Relaxed structures: Fm-3m NiSi2(111) on R-3m RbTmS2(0001)

2 cells of NiSi2(111) on 2 of RbTmS2(0001), with [10-1] along [11-20]; the film is strained by +4.8% and +4.8% in the plane and −2.9% along its normal. The learned potential PET-MAD placed the film on the substrate, for up to three pairs of terminations. DFT then relaxed up to 6 Å on each side of the interface, with the rest of the substrate held and the rest of the film rigid, and the same atoms of each slab alone.

The interface (8 Ni, 6 Rb, 12 S, 16 Si and 6 Tm atoms), relaxed in r2SCAN+rVV10:
48
Lattice="-1.9909 3.4483 0 -5.9726 -3.4483 0 0 0 50.4" pbc="T T F"
Rb -4.003 -0.012 7.356
S -1.996 -1.15 9.424
S -5.975 -1.148 9.442
Tm -4.003 -2.309 10.941
Tm -1.981 1.154 10.91
S -3.973 0.008 12.435
S -0.014 -0.006 12.436
Rb -5.973 -1.149 14.758
Rb -1.991 -1.149 14.758
S -3.982 -2.299 17.108
S -1.991 1.149 17.108
Tm -3.982 0 18.561
Tm 0 0 18.561
S -5.973 -1.149 20.014
S -1.991 -1.149 20.014
Rb -3.982 -2.299 22.363
Rb -1.991 1.149 22.363
S -5.957 -3.436 24.696
S -3.985 0.001 24.692
Tm -5.98 -1.151 26.189
Tm -1.973 -1.137 26.153
S -3.968 -2.287 27.591
S -1.992 1.152 27.573
Rb -3.953 0.023 29.785
Si -5.914 -1.103 32.74
Si -1.914 -1.093 32.742
Ni -3.904 -2.242 33.378
Ni -1.911 1.208 33.392
Si -5.893 -3.39 33.982
Si -3.898 0.06 33.989
Si -3.977 -2.284 35.653
Si -1.988 1.163 35.664
Ni -5.959 -3.429 36.348
Ni -3.968 0.02 36.351
Si -5.952 -1.126 37.052
Si -1.969 -1.125 37.053
Si -4.056 -0.032 38.684
Si -0.074 -0.032 38.684
Ni -6.047 -1.18 39.364
Ni -2.065 -1.18 39.364
Si -4.057 -2.33 40.078
Si -2.066 1.118 40.078
Si -6.05 -1.177 41.72
Si -2.068 -1.177 41.72
Ni -4.059 -2.326 42.357
Ni -2.068 1.122 42.357
Si -4.059 -0.026 43.059
Si -0.078 -0.026 43.059

The strained slab of Fm-3m NiSi2(111) alone (8 Ni and 16 Si atoms), relaxed in r2SCAN+rVV10:
24
Lattice="-1.9909 3.4483 0 -5.9726 -3.4483 0 0 0 24" pbc="T T F"
Si -5.84 -1.063 6.862
Si -1.859 -1.063 6.862
Ni -3.834 -2.203 7.507
Ni -1.843 1.245 7.507
Si -5.822 -3.351 8.102
Si -3.831 0.097 8.102
Si -3.899 -2.242 9.78
Si -1.908 1.206 9.78
Ni -5.881 -3.386 10.473
Ni -3.89 0.062 10.473
Si -5.87 -1.081 11.175
Si -1.888 -1.081 11.175
Si -5.913 -3.408 12.809
Si -3.922 0.041 12.809
Ni -5.913 -1.107 13.488
Ni -1.932 -1.107 13.488
Si -3.923 -2.257 14.203
Si -1.933 1.191 14.203
Si -5.916 -1.104 15.845
Si -1.935 -1.104 15.845
Ni -3.925 -2.253 16.482
Ni -1.935 1.196 16.482
Si -5.917 -3.401 17.184
Si -3.926 0.047 17.184
